Relaxed structures from a DFT study of gaseous Mg(OH)(OtBu); name: (tert-butoxo)(hydroxo)magnesium

They can include metastable forms and fragments. An ion may have rearranged or come apart. Learned potentials proposed many of the starting structures.

The neutral form of Mg(OH)(OtBu) (4 C, 10 H, 1 Mg and 2 O atoms, singlet), relaxed in ωB97X-D3(BJ):
17
pbc="F F F"
Mg -2.161 1.265 -0.927
O -3.552 2.179 -1.501
H -4.314 2.646 -1.819
C 1.018 0.669 1.2
C 0.383 -0.259 0.156
C -0.003 -1.594 0.808
C 1.368 -0.504 -0.995
O -0.771 0.346 -0.353
H 0.305 0.86 2.019
H 1.933 0.232 1.632
H 1.28 1.635 0.738
H -0.723 -1.422 1.624
H 0.877 -2.111 1.225
H -0.475 -2.255 0.064
H 2.295 -0.984 -0.642
H 0.907 -1.155 -1.755
H 1.633 0.452 -1.475

The cation of Mg(OH)(OtBu) (4 C, 10 H, 1 Mg and 2 O atoms, charge +1, doublet), relaxed in ωB97X-D3(BJ):
17
pbc="F F F"
Mg -2.311 1.161 -0.892
O -3.663 2.102 -1.405
H -4.428 2.591 -1.69
C 1.095 0.907 0.873
C 0.352 -0.367 0.098
C 0.113 -1.446 1.152
C 1.257 -0.768 -1.065
O -0.772 0.246 -0.293
H 0.468 1.23 1.712
H 2.032 0.448 1.217
H 1.277 1.709 0.149
H -0.503 -1.069 1.981
H 1.068 -1.814 1.551
H -0.41 -2.29 0.675
H 2.227 -1.127 -0.693
H 0.774 -1.588 -1.618
H 1.425 0.074 -1.752

The anion of Mg(OH)(OtBu) (4 C, 10 H, 1 Mg and 2 O atoms, charge -1, doublet), relaxed in ωB97X-D3(BJ):
17
pbc="F F F"
Mg -2.128 1.063 1.267
O -1.015 2.469 1.849
H -1.359 3.173 2.403
C 0.333 0.79 -1.103
C -0.076 -0.432 -0.256
C 0.022 -1.706 -1.116
C 0.888 -0.55 0.943
O -1.387 -0.291 0.192
H 1.363 0.702 -1.495
H -0.359 0.895 -1.956
H 0.269 1.704 -0.488
H 1.043 -1.874 -1.503
H -0.279 -2.58 -0.516
H -0.673 -1.628 -1.97
H 0.596 -1.412 1.566
H 1.938 -0.687 0.624
H 0.824 0.363 1.559
